Relaxed point defects in HgCd4S5 (R3m)

Each is one defect in a periodic cell, named by the atoms that it adds and removes. Nearby atoms may have rearranged, and its site needn't be the most stable one. Unless it was free, the lattice is the bulk crystal's, which may come from another functional.

Na in place of one Cd atom (Cd27Hg7NaS35, charge +1), relaxed in r2SCAN+rVV10:
70
Lattice="-8.2884 -7.1779 0 2.0721 -10.7669 0 0 -2.3926 16.8995" pbc="T T T"
Hg -4.101 -14.727 0.002
Hg 1.989 -10.809 0.015
Hg -0.004 -7.452 0.022
Hg -2.098 -3.746 0.027
Hg -6.226 -10.25 0.066
Hg -3.857 -7.399 0.073
Hg -2.221 -11.218 0.206
S -4.181 -14.353 2.486
S -6.228 -10.774 2.515
S 0.04 -7.181 2.514
S -2.094 -3.582 2.542
S -6.19 -17.978 2.572
S -4.126 -7.212 2.583
S -2.086 -10.788 2.654
Cd -4.176 -4.792 3.317
Cd -0.028 -4.789 3.333
Cd -6.205 -15.592 3.391
Cd -4.178 -11.989 3.387
Cd 0.029 -11.971 3.405
Cd -6.199 -8.392 3.443
Cd -2.03 -8.363 3.386
S -4.143 -4.726 5.84
S -6.209 -15.534 5.917
S -4.172 -11.938 5.903
S 0.043 -11.923 5.93
S -2.082 -8.338 5.906
S -0.002 -4.792 5.862
S -6.212 -8.346 5.965
Cd -4.095 -16.69 6.719
Cd -6.226 -13.145 6.75
Cd -2.062 -13.105 6.671
Cd -0.022 -9.521 6.727
Cd -2.099 -5.937 6.707
Cd 0.013 -2.432 6.727
Cd -4.131 -9.558 6.758
S -2.048 -13.059 9.186
S -2.153 -5.877 9.225
S -4.102 -16.637 9.273
S -6.235 -13.076 9.27
S -4.108 -9.514 9.287
S -0.028 -9.45 9.282
S 0.007 -2.368 9.291
Cd -6.21 -17.867 9.554
Cd -4.118 -14.208 10.071
Cd -6.165 -10.698 10.128
Cd -2.051 -10.737 10.137
Cd -4.142 -7.145 10.145
Cd -0.065 -7.02 10.077
Cd -2.127 -3.514 10.116
S -3.928 -14.152 12.543
S -0.228 -6.981 12.549
S 0.047 -14.155 12.635
S -6.214 -10.646 12.66
S -2.02 -10.623 12.655
S -4.261 -7.088 12.667
Na -6.222 -15.005 13.233
Cd -1.999 -15.442 13.427
Cd -4.098 -11.833 13.417
Cd -0.012 -4.675 13.421
Cd -2.154 -8.239 13.459
S -6.243 -17.643 13.712
Cd -0.126 -11.896 13.703
Cd -6.174 -8.35 13.699
S -6.202 -16.454 15.448
S -2.121 -15.796 15.955
S -4.038 -12.147 15.975
S -1.962 -8.48 15.99
S -0.085 -4.868 15.968
S -0.21 -12.258 16.19
S -6.093 -8.761 16.181

Na in place of one Cd atom (Cd63Hg16NaS80, charge -1), relaxed in r2SCAN+rVV10:
160
Lattice="-16.5768 0 0 -8.2884 -14.3559 0 -8.2884 4.7853 16.8995" pbc="T T T"
Hg -18.629 -10.767 0.009
Hg -14.55 -10.747 0.002
Hg -16.598 -7.223 0
S -22.796 -10.76 2.548
S -10.361 -10.76 2.546
S -20.718 -7.174 2.539
S -12.441 -7.176 2.535
S -8.29 -7.171 2.545
S -18.651 -3.581 2.546
S -14.507 -3.584 2.546
S -10.363 -3.584 2.545
S -6.218 -3.582 2.545
S -16.578 0.007 2.536
S -12.436 0.004 2.548
S -8.292 0.01 2.539
S -4.146 0.007 2.546
S -18.666 -10.772 2.577
S -14.495 -10.77 2.573
S -16.58 -7.159 2.571
Cd -24.868 -11.958 3.361
Cd -20.735 -11.965 3.387
Cd -16.579 -11.954 3.374
Cd -12.427 -11.961 3.384
Cd -22.79 -8.366 3.369
Cd -18.647 -8.375 3.372
Cd -14.514 -8.373 3.371
Cd -10.369 -8.366 3.367
Cd -20.722 -4.785 3.367
Cd -16.58 -4.774 3.382
Cd -12.438 -4.787 3.367
Cd -8.29 -4.78 3.374
Cd -18.65 -1.189 3.36
Cd -14.51 -1.193 3.362
Cd -10.36 -1.189 3.369
Cd -6.222 -1.187 3.368
S -24.864 -11.959 5.895
S -20.725 -11.957 5.925
S -16.577 -11.957 5.916
S -12.429 -11.953 5.922
S -22.79 -8.362 5.904
S -18.651 -8.366 5.915
S -14.505 -8.365 5.914
S -10.364 -8.362 5.902
S -20.72 -4.778 5.902
S -16.578 -4.774 5.921
S -12.435 -4.779 5.902
S -8.289 -4.775 5.906
S -18.642 -1.182 5.894
S -14.51 -1.186 5.896
S -10.359 -1.186 5.904
S -6.218 -1.185 5.903
Cd -24.866 -9.566 6.73
Cd -16.578 -9.563 6.749
Cd -20.716 -2.381 6.729
Cd -16.578 -2.381 6.747
Cd -12.437 -2.384 6.733
Cd -18.644 1.204 6.747
Cd -14.511 1.2 6.749
Cd -20.724 -9.562 6.756
Cd -12.432 -9.558 6.756
Cd -22.794 -5.971 6.757
Cd -18.652 -5.975 6.755
Cd -14.505 -5.974 6.755
Cd -10.362 -5.971 6.758
Cd -8.289 -2.384 6.758
Cd -10.361 1.201 6.756
Cd -6.215 1.204 6.755
S -24.862 -9.57 9.252
S -20.723 -9.554 9.288
S -16.577 -9.558 9.283
S -12.429 -9.547 9.288
S -22.798 -5.959 9.278
S -18.655 -5.97 9.287
S -14.503 -5.968 9.287
S -10.354 -5.961 9.278
S -20.701 -2.366 9.251
S -16.576 -2.377 9.276
S -12.444 -2.373 9.255
S -8.286 -2.384 9.278
S -18.642 1.215 9.276
S -14.504 1.207 9.278
S -10.355 1.204 9.288
S -6.213 1.209 9.287
Cd -22.801 -10.755 10.122
Cd -18.653 -10.757 10.121
Cd -14.499 -10.753 10.122
Cd -26.93 -10.748 10.122
Cd -24.864 -7.181 10.139
Cd -20.74 -7.157 10.135
Cd -16.579 -7.163 10.122
Cd -12.417 -7.15 10.137
Cd -22.771 -3.559 10.138
Cd -18.651 -3.572 10.12
Cd -14.501 -3.571 10.121
Cd -10.373 -3.564 10.146
Cd -20.712 0.011 10.12
Cd -16.576 0.012 10.121
Cd -12.434 0.005 10.123
Cd -8.283 -0.002 10.134
S -24.867 -7.232 12.624
S -18.625 -3.576 12.649
S -22.713 -3.527 12.621
S -10.421 -3.534 12.63
S -20.698 0.039 12.65
S -26.945 -10.76 12.651
S -18.644 -10.753 12.655
S -14.506 -10.745 12.655
S -20.726 -7.169 12.663
S -16.581 -7.17 12.655
S -12.437 -7.152 12.665
S -14.526 -3.57 12.651
S -16.575 0.015 12.652
S -12.438 0.029 12.652
S -8.277 0.018 12.663
S -14.498 3.582 12.651
Cd -22.828 -8.369 13.467
Cd -18.662 -8.36 13.484
Cd -14.498 -8.351 13.485
Cd -26.918 -8.35 13.464
Na -24.849 -4.761 13.475
Cd -20.726 -4.755 13.463
Cd -16.575 -4.78 13.493
Cd -12.424 -4.734 13.472
Cd -22.762 -1.193 13.468
Cd -18.647 -1.189 13.482
Cd -14.499 -1.18 13.483
Cd -10.364 -1.197 13.466
Cd -20.722 2.417 13.492
Cd -16.583 2.411 13.481
Cd -12.429 2.408 13.492
Cd -8.285 2.401 13.485
S -31.086 -8.364 16.021
S -26.954 -8.371 16.013
S -22.793 -8.362 16.014
S -18.653 -8.366 16.02
S -29.007 -4.79 16.018
S -20.734 -4.794 16.011
S -16.582 -4.782 16.026
S -26.932 -1.182 16.014
S -22.817 -1.195 16.014
S -18.662 -1.198 16.018
S -14.502 -1.193 16.019
S -24.867 2.402 16.02
S -20.732 2.395 16.026
S -16.583 2.401 16.018
S -12.434 2.403 16.026
S -24.88 -4.789 16.092
Hg -29.014 -9.566 16.891
Hg -20.739 -9.556 16.888
Hg -16.584 -9.563 16.882
Hg -24.872 -9.549 16.879
Hg -18.672 -5.969 16.888
Hg -14.497 -5.968 16.89
Hg -28.994 -2.401 16.878
Hg -20.756 -2.405 16.873
Hg -16.584 -2.386 16.889
Hg -22.805 1.176 16.888
Hg -18.657 1.195 16.889
Hg -14.511 1.2 16.889
Hg -10.363 1.191 16.889

Na in place of one Cd atom (Cd63Hg16NaS80, atomic moments summing to 0.8 μB), relaxed in r2SCAN+rVV10:
160
Lattice="-16.5768 0 0 -8.2884 -14.3559 0 -8.2884 4.7853 16.8995" pbc="T T T"
Hg -18.628 -10.754 0.023
Hg -14.549 -10.753 0.015
Hg -16.588 -7.225 0.009
S -22.794 -10.764 2.539
S -10.362 -10.765 2.539
S -20.717 -7.179 2.53
S -12.44 -7.182 2.528
S -8.29 -7.177 2.538
S -18.651 -3.587 2.54
S -14.506 -3.59 2.539
S -10.363 -3.589 2.539
S -6.219 -3.587 2.539
S -16.578 0.002 2.53
S -12.435 0 2.54
S -8.292 0.007 2.531
S -4.146 0.001 2.541
S -18.664 -10.773 2.574
S -14.495 -10.774 2.57
S -16.578 -7.164 2.567
Cd -24.868 -11.964 3.363
Cd -20.736 -11.971 3.39
Cd -16.579 -11.962 3.383
Cd -12.425 -11.969 3.389
Cd -22.791 -8.37 3.37
Cd -18.649 -8.374 3.382
Cd -14.511 -8.377 3.38
Cd -10.369 -8.371 3.37
Cd -20.724 -4.79 3.37
Cd -16.581 -4.776 3.387
Cd -12.437 -4.794 3.369
Cd -8.291 -4.785 3.377
Cd -18.651 -1.196 3.363
Cd -14.51 -1.199 3.363
Cd -10.36 -1.195 3.372
Cd -6.225 -1.192 3.37
S -24.865 -11.966 5.891
S -20.725 -11.964 5.921
S -16.578 -11.963 5.918
S -12.43 -11.96 5.92
S -22.791 -8.37 5.899
S -18.652 -8.371 5.916
S -14.505 -8.371 5.915
S -10.364 -8.369 5.899
S -20.722 -4.785 5.899
S -16.58 -4.78 5.918
S -12.435 -4.786 5.898
S -8.29 -4.782 5.903
S -18.643 -1.188 5.891
S -14.512 -1.192 5.892
S -10.36 -1.193 5.9
S -6.22 -1.191 5.899
Cd -24.867 -9.573 6.728
Cd -20.718 -2.387 6.726
Cd -16.579 -2.386 6.747
Cd -12.439 -2.39 6.729
Cd -18.644 1.197 6.748
Cd -14.512 1.193 6.748
Cd -20.726 -9.569 6.755
Cd -16.579 -9.569 6.752
Cd -12.432 -9.566 6.756
Cd -22.795 -5.979 6.755
Cd -18.654 -5.978 6.756
Cd -14.506 -5.978 6.755
Cd -10.362 -5.978 6.755
Cd -8.29 -2.391 6.755
Cd -10.363 1.194 6.757
Cd -6.216 1.196 6.755
S -20.705 -2.378 9.249
S -24.865 -9.582 9.25
S -20.726 -9.566 9.287
S -16.579 -9.567 9.286
S -12.431 -9.559 9.288
S -22.801 -5.973 9.276
S -18.659 -5.98 9.288
S -14.505 -5.977 9.287
S -10.355 -5.973 9.276
S -16.58 -2.387 9.277
S -12.448 -2.382 9.252
S -8.288 -2.396 9.276
S -18.645 1.203 9.277
S -14.507 1.196 9.277
S -10.358 1.194 9.288
S -6.216 1.198 9.287
Cd -26.931 -10.759 10.117
Cd -22.804 -10.766 10.115
Cd -18.655 -10.767 10.115
Cd -14.501 -10.763 10.115
Cd -24.867 -7.193 10.131
Cd -20.742 -7.169 10.127
Cd -16.581 -7.171 10.115
Cd -12.42 -7.161 10.126
Cd -22.774 -3.573 10.128
Cd -18.655 -3.582 10.115
Cd -14.504 -3.579 10.114
Cd -10.378 -3.574 10.133
Cd -20.715 0 10.114
Cd -16.578 0.003 10.116
Cd -12.436 -0.004 10.116
Cd -8.286 -0.014 10.126
S -24.872 -7.259 12.619
S -22.721 -3.549 12.618
S -10.43 -3.549 12.621
S -20.706 0.02 12.65
S -18.645 -10.767 12.654
S -14.51 -10.76 12.655
S -20.731 -7.185 12.662
S -16.585 -7.181 12.655
S -12.442 -7.168 12.662
S -18.634 -3.59 12.651
S -14.53 -3.582 12.65
S -16.58 0.001 12.653
S -12.441 0.015 12.651
S -8.282 0 12.661
S -18.662 3.579 12.652
S -14.5 3.565 12.65
Na -24.864 -4.786 13.449
Cd -26.927 -8.368 13.455
Cd -22.828 -8.386 13.456
Cd -18.663 -8.373 13.473
Cd -14.505 -8.365 13.472
Cd -20.732 -4.773 13.451
Cd -16.579 -4.79 13.48
Cd -12.43 -4.753 13.455
Cd -22.77 -1.215 13.453
Cd -18.652 -1.201 13.47
Cd -14.502 -1.192 13.471
Cd -10.368 -1.213 13.452
Cd -20.728 2.399 13.48
Cd -16.586 2.398 13.471
Cd -12.429 2.394 13.481
Cd -8.288 2.385 13.472
S -31.084 -8.369 16.016
S -26.951 -8.361 16.011
S -22.79 -8.363 16.012
S -18.651 -8.372 16.016
S -29.004 -4.793 16.011
S -20.733 -4.8 16.009
S -16.58 -4.787 16.023
S -26.923 -1.192 16.009
S -22.809 -1.201 16.009
S -18.658 -1.201 16.015
S -14.5 -1.197 16.015
S -24.864 2.394 16.015
S -20.728 2.394 16.022
S -16.582 2.401 16.015
S -12.431 2.397 16.022
S -24.872 -4.789 16.079
Hg -29.009 -9.568 16.893
Hg -20.74 -9.564 16.892
Hg -24.875 -9.549 16.879
Hg -18.671 -5.979 16.891
Hg -14.498 -5.976 16.892
Hg -28.992 -2.403 16.877
Hg -20.747 -2.412 16.875
Hg -16.581 -2.39 16.892
Hg -22.803 1.172 16.89
Hg -18.654 1.191 16.892
Hg -14.512 1.197 16.892
Hg -10.364 1.182 16.891
Hg -8.296 4.782 16.886

One interstitial H atom (Cd28HHg7S35, charge +1), loosely relaxed in r2SCAN+rVV10:
71
Lattice="-8.2884 -7.1779 0 2.0721 -10.7669 0 0 -2.3926 16.8995" pbc="T T T"
Hg -3.981 -14.6 0.127
Hg 2.039 -10.789 0.065
Hg -6.313 -10.481 0.136
Hg -2.079 -3.568 0.051
Hg -0.455 -7.432 0.194
S -2.041 -10.73 2.521
S -4.126 -7.17 2.521
S -6.202 -17.958 2.572
S -4.134 -14.344 2.596
S -6.195 -10.756 2.601
S 0.026 -7.154 2.592
S -2.083 -3.578 2.564
Cd -6.192 -15.577 3.403
Cd -0.005 -11.953 3.403
Cd -4.085 -11.934 3.382
Cd -2.08 -8.363 3.434
Cd -6.178 -8.349 3.423
Cd -4.134 -4.804 3.417
Cd -0.008 -4.74 3.401
S -6.215 -15.547 5.919
S -4.135 -11.954 5.903
S 0.004 -11.958 5.918
S -6.213 -8.365 5.935
S -2.072 -8.369 5.939
S -4.14 -4.784 5.93
S 0.003 -4.785 5.916
Cd -6.204 -13.152 6.742
Cd -4.142 -16.741 6.766
Cd -2.068 -13.154 6.751
Cd -4.144 -9.574 6.768
Cd 0.008 -9.571 6.759
Cd -2.065 -5.973 6.767
Cd 0.002 -2.395 6.754
S -4.151 -16.75 9.29
S -6.221 -13.161 9.269
S -2.074 -13.157 9.275
S -4.154 -9.572 9.291
S -0.009 -9.573 9.285
S -2.079 -5.981 9.291
S -0.011 -2.403 9.28
Cd -6.224 -17.956 10.083
Cd -4.144 -14.352 10.085
Cd -6.224 -10.775 10.097
Cd -2.08 -10.771 10.099
Cd -4.149 -7.18 10.104
Cd -0.001 -7.18 10.088
Cd -2.083 -3.591 10.108
S -6.238 -17.967 12.626
S -4.158 -14.368 12.62
S -0.022 -14.366 12.646
S -6.232 -10.776 12.633
S -2.104 -10.787 12.639
S -4.155 -7.188 12.643
S -0.026 -7.189 12.63
Cd -6.252 -15.581 13.385
Cd -0.027 -11.972 13.423
Cd -6.228 -8.381 13.422
Cd -2.088 -8.403 13.429
Cd -0.012 -4.796 13.418
Cd -2.09 -15.567 13.451
Cd -4.175 -11.983 13.453
H -4.803 -14.724 15.582
S -2.083 -15.594 16.001
S -5.897 -15.37 15.95
S -4.139 -11.978 16.004
S 0.01 -11.979 15.977
S -6.258 -8.459 15.966
S -2.088 -8.338 15.981
S -0.062 -4.768 15.963
Hg -2.079 -13.221 16.878
Hg -4.162 -9.595 16.873

One interstitial H atom (Cd28HHg7S35, charge -1), relaxed in r2SCAN+rVV10:
71
Lattice="-8.2884 -7.1779 0 2.0721 -10.7669 0 0 -2.3926 16.8995" pbc="T T T"
Hg -6.226 -10.763 0.101
Hg 0.008 -7.175 0.108
Hg -2.08 -3.603 0.094
S -4.129 -14.158 2.438
S 1.89 -10.863 2.435
S -3.965 -7.277 2.433
S -2.073 -10.763 2.527
S -6.3 -10.54 2.606
S 0.246 -7.21 2.612
S -2.209 -3.772 2.602
Cd -0.093 -12.13 3.319
Cd -4.242 -11.805 3.317
Cd -1.877 -8.365 3.319
Cd 0.009 -4.784 3.315
Cd -5.896 -15.728 3.44
Cd -6.216 -8.01 3.438
Cd -4.429 -4.958 3.433
H -6.222 -5.989 4.031
S -4.139 -11.965 5.869
S 0 -11.955 5.869
S -2.082 -8.38 5.871
S -0.003 -4.781 5.874
S -6.267 -15.514 5.976
S -6.224 -8.435 5.973
S -4.095 -4.759 5.97
Cd -4.147 -16.752 6.632
Cd -6.22 -13.12 6.731
Cd -2.063 -13.134 6.727
Cd -4.131 -9.592 6.735
Cd -0.026 -9.576 6.729
Cd -2.043 -6 6.728
Cd -0.031 -2.411 6.737
S -4.142 -16.751 9.221
S -6.209 -13.137 9.273
S -2.081 -13.146 9.269
S -4.138 -9.568 9.277
S -0.002 -9.584 9.271
S -2.067 -5.991 9.27
S -0.015 -2.389 9.278
Cd -6.196 -17.934 10.095
Cd -4.146 -14.376 10.075
Cd -2.073 -10.765 10.116
Cd -6.219 -10.749 10.107
Cd -4.156 -7.169 10.095
Cd 0.014 -7.185 10.075
Cd -2.086 -3.595 10.087
S -6.208 -17.934 12.631
S -4.139 -14.371 12.61
S -6.225 -10.759 12.64
S -2.087 -10.763 12.641
S -4.14 -7.182 12.631
S 0.006 -7.178 12.603
S -2.067 -3.576 12.619
Cd -2.057 -15.552 13.463
Cd -6.218 -15.541 13.48
Cd -4.156 -11.984 13.46
Cd -0.001 -11.949 13.46
Cd -6.214 -8.369 13.495
Cd -2.055 -8.367 13.474
Cd -0.008 -4.796 13.469
S -6.245 -15.514 15.997
S -2.032 -15.548 15.98
S -4.167 -12.004 15.979
S -0.016 -11.922 15.978
S -6.218 -8.38 16.016
S -2.021 -8.368 15.991
S -0.02 -4.839 15.986
Hg -4.149 -16.718 16.823
Hg -4.101 -9.596 16.822
Hg -0.038 -2.433 16.825
Hg -2.065 -13.156 16.887

One Hg vacancy (Cd28Hg6S35), relaxed in r2SCAN+rVV10:
69
Lattice="10.3605 -3.589 0 -8.2884 -7.1779 0 -18.6489 -15.5522 -16.8995" pbc="T T T"
Hg -18.686 -23.008 -16.809
Hg -14.621 -22.014 -16.814
Hg -11.995 -19.083 -16.781
Hg -21.17 -19.627 -16.586
S -8.33 -19.099 -14.576
S -14.564 -22.711 -14.39
S -16.593 -19.066 -14.428
S -14.562 -15.524 -14.423
S -12.465 -19.138 -14.309
S -10.411 -15.508 -14.313
S -20.749 -19.07 -14.246
Cd -8.349 -16.844 -13.574
Cd -16.727 -16.641 -13.578
Cd -18.61 -20.282 -13.541
Cd -14.581 -20.313 -13.527
Cd -10.269 -20.167 -13.503
Cd -12.513 -16.715 -13.535
Cd -14.569 -13.154 -13.518
S -10.366 -20.331 -10.966
S -16.601 -16.735 -11.019
S -12.451 -16.736 -10.994
S -8.314 -16.713 -11.014
S -14.544 -13.164 -10.994
S -6.233 -13.16 -11.001
S -10.349 -13.122 -10.998
Cd -14.535 -17.938 -10.19
Cd -10.367 -17.928 -10.154
Cd -16.635 -14.353 -10.157
Cd -4.156 -14.353 -10.164
Cd -12.428 -14.327 -10.205
Cd -8.301 -14.341 -10.12
Cd -10.361 -10.743 -10.106
S -12.398 -14.334 -7.667
S -6.222 -10.803 -7.651
S -4.144 -14.371 -7.622
S -8.267 -14.325 -7.578
S -10.377 -10.773 -7.561
S -2.062 -10.765 -7.61
S -8.305 -7.173 -7.617
Cd -6.191 -8.382 -6.931
Cd -4.139 -11.973 -6.797
Cd -2.059 -8.368 -6.794
Cd -6.206 -15.555 -6.739
Cd -12.458 -11.979 -6.726
Cd 0 -11.963 -6.731
Cd -8.289 -11.933 -6.705
S -6.074 -8.447 -4.41
S -4.111 -12.009 -4.257
S -2.024 -8.35 -4.258
S 0.031 -11.973 -4.191
S 2.112 -8.397 -4.199
S -4.211 -4.845 -4.17
S -8.276 -11.875 -4.148
Cd -2.045 -13.197 -3.407
Cd -4.057 -9.609 -3.411
Cd -8.15 -9.436 -3.392
Cd -6.249 -6.158 -3.369
Cd -2.065 -5.956 -3.43
Cd 2.09 -5.99 -3.415
Cd -0.007 -9.556 -3.336
S -3.918 -9.847 -0.906
S 0.343 -9.679 -0.866
S -6.63 -6.89 -0.91
S -2.133 -6.158 -0.884
S 1.859 -5.838 -0.871
S 0.523 -1.478 -0.93
S 6.284 -6.018 -0.844
Hg -4.233 -7.487 -0.082
Hg 2.016 -3.372 -0.118

One interstitial F atom (Cd28FHg7S35, charge +1), loosely relaxed in r2SCAN+rVV10:
71
Lattice="-8.2884 -7.1779 0 2.0721 -10.7669 0 0 -2.3926 16.8995" pbc="T T T"
Hg -4.174 -14.4 0.023
Hg -4.013 -7.253 0.043
Hg -7.849 -7.282 0.066
Hg -2.173 -3.496 0.05
Hg -0.14 -7.021 0.168
Hg -2.792 -11.042 0.333
S -6.241 -18.003 2.527
S -6.243 -10.842 2.513
S -4.166 -14.401 2.553
S -0.03 -7.253 2.63
S -4.185 -7.24 2.557
S -2.086 -3.666 2.556
S -2.128 -10.832 2.676
Cd -6.209 -15.626 3.397
Cd -0.003 -12.052 3.373
Cd -6.251 -8.463 3.389
Cd -4.171 -4.844 3.382
Cd -0.01 -4.835 3.423
Cd -4.235 -12.051 3.494
Cd -2.137 -8.405 3.453
S -6.219 -15.595 5.916
S 0.009 -11.988 5.897
S -6.214 -8.413 5.906
S -4.131 -4.805 5.9
S -0.002 -4.817 5.934
S -4.164 -12.006 5.991
S -2.077 -8.405 5.961
Cd -4.126 -16.78 6.717
Cd -6.242 -13.219 6.787
Cd -2.053 -13.188 6.755
Cd -4.153 -9.601 6.784
Cd 0.003 -9.611 6.769
Cd -2.078 -6.004 6.773
Cd 0.002 -2.423 6.755
S -4.08 -16.742 9.239
S -6.199 -13.176 9.307
S -2.036 -13.161 9.284
S -4.123 -9.572 9.31
S 0.019 -9.586 9.295
S -2.035 -5.98 9.297
S 0.028 -2.404 9.281
Cd -6.151 -17.937 10.02
Cd -4.109 -14.365 10.084
Cd -6.192 -10.782 10.112
Cd -2.056 -10.778 10.12
Cd -4.103 -7.176 10.114
Cd 0.022 -7.199 10.121
Cd -2.042 -3.593 10.118
S -6.078 -17.886 12.551
S -4.109 -14.349 12.624
S -4.073 -7.133 12.644
S 0.037 -14.306 12.665
S -6.167 -10.764 12.65
S -2.042 -10.756 12.668
S 0.034 -7.157 12.658
Cd 0.121 -11.872 13.27
Cd -6.179 -15.526 13.444
Cd -6.133 -8.366 13.42
Cd 0.038 -4.758 13.442
Cd -2.035 -15.51 13.459
Cd -4.098 -11.985 13.457
Cd -2.027 -8.361 13.461
S 0.523 -11.698 15.847
S -6.263 -15.679 15.987
S -2.152 -15.54 16.003
S -4.33 -11.993 15.996
S -6.016 -8.357 15.956
S -2.088 -8.312 16.001
S -0.094 -4.76 15.989
F -0.525 -12.986 16.166
Hg -6.45 -13.303 16.869

One interstitial F atom (Cd28FHg7S35, atomic moments summing to 0.7 μB), relaxed in r2SCAN+rVV10:
71
Lattice="-8.2884 -7.1779 0 2.0721 -10.7669 0 0 -2.3926 16.8995" pbc="T T T"
Hg -4.144 -14.421 0.034
Hg -2.029 -10.823 0.038
Hg -8.274 -7.184 0.005
Hg -4.113 -7.223 0.048
Hg -2.095 -3.651 0.014
Hg -0.006 -7.229 0.07
S -6.222 -17.957 2.56
S -4.154 -14.386 2.582
S -6.226 -10.797 2.564
S -2.071 -10.804 2.582
S -4.168 -7.195 2.587
S -0.034 -7.208 2.602
S -2.093 -3.63 2.567
Cd -6.235 -15.574 3.409
Cd -4.159 -11.989 3.403
Cd 0.009 -12.002 3.384
Cd -6.241 -8.411 3.402
Cd -2.112 -8.414 3.415
Cd -4.161 -4.807 3.43
Cd -0.009 -4.8 3.404
S -6.235 -15.562 5.938
S -4.15 -11.977 5.934
S -0.009 -11.98 5.912
S -6.23 -8.404 5.928
S -2.081 -8.378 5.939
S -4.171 -4.801 5.95
S -0.011 -4.792 5.935
Cd -4.173 -16.783 6.771
Cd -6.226 -13.168 6.78
Cd -2.073 -13.169 6.778
Cd -4.147 -9.582 6.777
Cd -0.016 -9.596 6.772
Cd -2.085 -5.98 6.778
Cd -0.023 -2.401 6.788
S -4.155 -16.802 9.293
S -6.221 -13.186 9.31
S -2.042 -13.191 9.3
S -4.123 -9.588 9.297
S -0.02 -9.629 9.297
S -2.085 -5.989 9.301
S -0.023 -2.387 9.309
Cd -4.126 -14.396 10.089
Cd -6.223 -10.769 10.093
Cd -0.02 -7.229 10.099
Cd -6.227 -17.951 10.198
Cd -2.084 -10.815 10.182
Cd -4.142 -7.199 10.154
Cd -2.056 -3.617 10.202
S -4.004 -14.489 12.59
S -6.193 -10.679 12.596
S -0.112 -7.305 12.602
S -6.254 -17.864 12.726
S -2.139 -10.932 12.71
S -4.127 -7.23 12.689
S -1.917 -3.657 12.728
Cd -1.941 -15.601 13.477
Cd -6.201 -15.401 13.548
Cd -4.284 -12.125 13.53
Cd 0.02 -12.016 13.468
Cd -2.109 -8.539 13.467
Cd -6.263 -8.338 13.465
Cd 0.198 -4.942 13.537
F -6.185 -13.203 14.283
S -2.083 -15.601 16.035
S 0.01 -11.992 16.031
S -6.182 -8.427 16.028
S -2.058 -8.424 16.027
S -6.22 -15.645 16.123
S -4.075 -11.988 16.112
S -0.048 -4.798 16.114
Hg -6.214 -13.177 16.891
